Relaxed structures from a DFT study of the aqueous cleavage of the Si-C bond of Si(OH)3-CH2SiH3 (a cluster model of SiC or SiCO) by OH⁻; 6 further explicit waters

They can include metastable forms and fragments. Learned potentials proposed many of the starting structures.

The reactants' complex (1 C, 21 H, 10 O and 2 Si atoms, charge -1, singlet), relaxed in B3LYP-D4 in a continuum of water:
34
pbc="F F F"
O 0.498 -0.388 1.047
Si 0.94 0.059 -0.43
O 0.835 -1.174 -1.538
O -0.077 1.258 -1.004
C 2.701 0.663 -0.519
Si 3.382 1.139 -2.193
O 0.055 1.448 2.871
O -2.395 0.242 -2.195
O -1.828 -1.536 1.224
O -1.688 -2.356 -1.362
O 1.994 -2.128 2.372
O -3.451 0.571 0.407
O -1.556 2.559 0.904
H -0.907 -1.107 1.212
H -0.014 -1.67 -1.55
H -0.558 1.793 -0.32
H 2.786 1.543 0.144
H 3.359 -0.115 -0.092
H 3.449 -0.032 -3.106
H 2.543 2.178 -2.848
H 4.761 1.691 -2.08
H 0.251 0.717 2.204
H -1.548 0.637 -1.884
H -2.254 -0.72 -2.071
H -0.427 1.016 3.591
H -1.862 -2.1 2.01
H -1.902 -3.279 -1.564
H -1.83 -2.238 -0.389
H 2.836 -1.682 2.542
H 1.451 -1.458 1.86
H -3.22 0.498 -0.547
H -2.969 -0.187 0.809
H -1.058 2.244 1.695
H -2.295 1.912 0.803

The products' complex (1 C, 21 H, 10 O and 2 Si atoms, charge -1, singlet), relaxed in B3LYP-D4 in a continuum of water:
34
pbc="F F F"
O -0.269 -1.003 -0.261
Si -0.875 0.114 -1.203
O -1.359 1.511 -0.424
O -2.2 -0.506 -1.991
C -3.441 -0.596 1.881
Si -2.043 -0.501 3.119
O 0.195 0.733 -2.305
O 0.774 2.392 1.233
O 1.705 -0.245 1.257
O 2.297 -0.918 -2.781
O 3.563 0.426 -0.699
O 1.978 2.686 -1.29
O 1.065 -2.968 -1.373
H -3.052 -0.782 0.868
H -2.18 1.458 0.087
H -2.644 0.071 -2.63
H -4.132 -1.414 2.138
H -4.011 0.347 1.867
H -1.159 0.662 2.852
H -2.576 -0.354 4.501
H -1.208 -1.731 3.087
H 0.936 0.12 -2.564
H 1.162 1.504 1.404
H -0.055 2.182 0.754
H 1.774 -0.831 2.024
H 0.926 -0.585 0.703
H 2.843 -0.506 -2.069
H 1.935 -1.737 -2.367
H 3.141 1.285 -0.932
H 3.01 0.105 0.051
H 1.633 2.735 -0.369
H 1.324 2.104 -1.735
H 0.449 -3.508 -1.89
H 0.495 -2.254 -0.94

An intermediate (1 C, 21 H, 10 O and 2 Si atoms, charge -1, singlet), relaxed in B3LYP-D4 in a continuum of water:
34
pbc="F F F"
O 0.981 -0.862 1.73
Si -0.243 0.308 1.16
O 1.011 1.459 0.927
O -1.421 1.426 0.341
C -1.17 0.362 2.81
Si -2.503 -0.935 2.934
O -0.66 -0.861 0.001
O 3.164 0.792 -0.603
O 0.879 -1.878 -2.028
O 2.806 -1.917 0.04
O -0.931 1.835 -2.28
O 1.605 0.732 -2.823
O -2.495 -0.432 -2.187
H 1.485 -0.52 2.481
H 0.681 2.285 0.547
H -1.628 2.215 0.86
H -0.478 0.2 3.655
H -1.655 1.341 2.962
H -3.236 -0.859 4.231
H -1.945 -2.311 2.835
H -3.519 -0.784 1.857
H 2.429 1.075 -0.003
H 2.25 0.813 -2.068
H 3.224 -0.175 -0.425
H 0.319 -1.564 -1.277
H -2.161 -1.112 -2.79
H 2.262 -2.063 -0.765
H 2.139 -1.564 0.692
H -0.022 1.504 -2.453
H -1.052 1.775 -1.293
H 2.089 1.002 -3.617
H 1.147 -1.042 -2.466
H -1.394 -0.615 -0.595
H -1.958 0.373 -2.389
